Relaxed structures: P-62m Pd2Ge(10-11) on Fm-3m TaN(100)

2 cells of Pd2Ge(10-11) on 10 of TaN(100), with [1-210] along [01-3]; the film is strained by +4.1% and +2.9% in the plane and −4.0% along its normal. The learned potential PET-MAD placed the film on the substrate, for up to three pairs of terminations. DFT then relaxed up to 6 Å on each side of the interface, with the rest of the substrate held and the rest of the film rigid, and the same atoms of each slab alone.

The strained slab of P-62m Pd2Ge(10-11) alone (24 Ge and 48 Pd atoms), relaxed in r2SCAN+rVV10:
72
Lattice="3.1032 6.2063 0 -12.4126 6.2063 0 0 0 24" pbc="T T F"
Pd -3.151 3.948 6.836
Pd -7.806 10.154 6.836
Ge -8.845 7.961 7.081
Ge -1.087 7.961 7.081
Ge -4.755 5.784 7.178
Ge -9.41 11.991 7.178
Pd -5.962 3.552 7.39
Pd -10.617 9.758 7.39
Ge -0.833 3.995 7.821
Pd -7.244 6.106 7.834
Pd 0.514 6.106 7.834
Ge -5.487 10.201 7.821
Pd -10.103 6.192 8.243
Pd -2.345 6.192 8.243
Pd 0.045 1.684 8.584
Pd -4.61 7.891 8.584
Pd -2.635 2.484 9.021
Pd -7.29 8.691 9.021
Pd -4.463 4.682 9.458
Pd -9.118 10.889 9.458
Ge -10.091 8.493 9.616
Ge -2.333 8.493 9.616
Pd -7.271 4.163 10.045
Pd 0.487 4.163 10.045
Ge -6.109 6.54 10.032
Ge 1.649 6.54 10.032
Ge -2.233 4.61 10.585
Pd -8.59 6.699 10.638
Pd -0.832 6.699 10.638
Ge -6.888 10.817 10.585
Pd -11.448 6.829 11.178
Pd -3.69 6.829 11.178
Pd -1.305 2.416 11.453
Pd -5.959 8.622 11.453
Pd -4.2 3.175 11.784
Pd -8.855 9.382 11.784
Pd -6.03 5.443 12.26
Pd 1.727 5.443 12.26
Ge 0.973 2.986 12.421
Ge -3.682 9.192 12.421
Pd -8.816 4.824 12.875
Pd -1.058 4.824 12.875
Ge -7.581 7.316 12.874
Ge 0.177 7.316 12.874
Ge -3.688 5.332 13.366
Ge -8.342 11.539 13.366
Pd -9.962 7.439 13.582
Pd -2.204 7.439 13.582
Pd -0.443 1.345 13.924
Pd -5.097 7.551 13.924
Pd -2.875 3.113 14.292
Pd -7.53 9.319 14.292
Pd -5.628 3.91 14.525
Pd -10.283 10.116 14.525
Pd -7.38 6.085 14.954
Pd 0.378 6.085 14.954
Ge -0.565 3.72 15.302
Ge -5.22 9.926 15.302
Pd -10.14 5.55 15.642
Pd -2.382 5.55 15.642
Ge -8.93 7.771 15.955
Ge -1.172 7.771 15.955
Ge -5.03 6.029 16.149
Ge 2.728 6.029 16.149
Pd -11.352 8.069 16.204
Pd -3.594 8.069 16.204
Pd -1.783 1.951 16.547
Pd -6.438 8.157 16.547
Pd -4.109 3.783 16.843
Pd -8.763 9.989 16.843
Pd -6.817 4.507 17.1
Pd 0.941 4.507 17.1
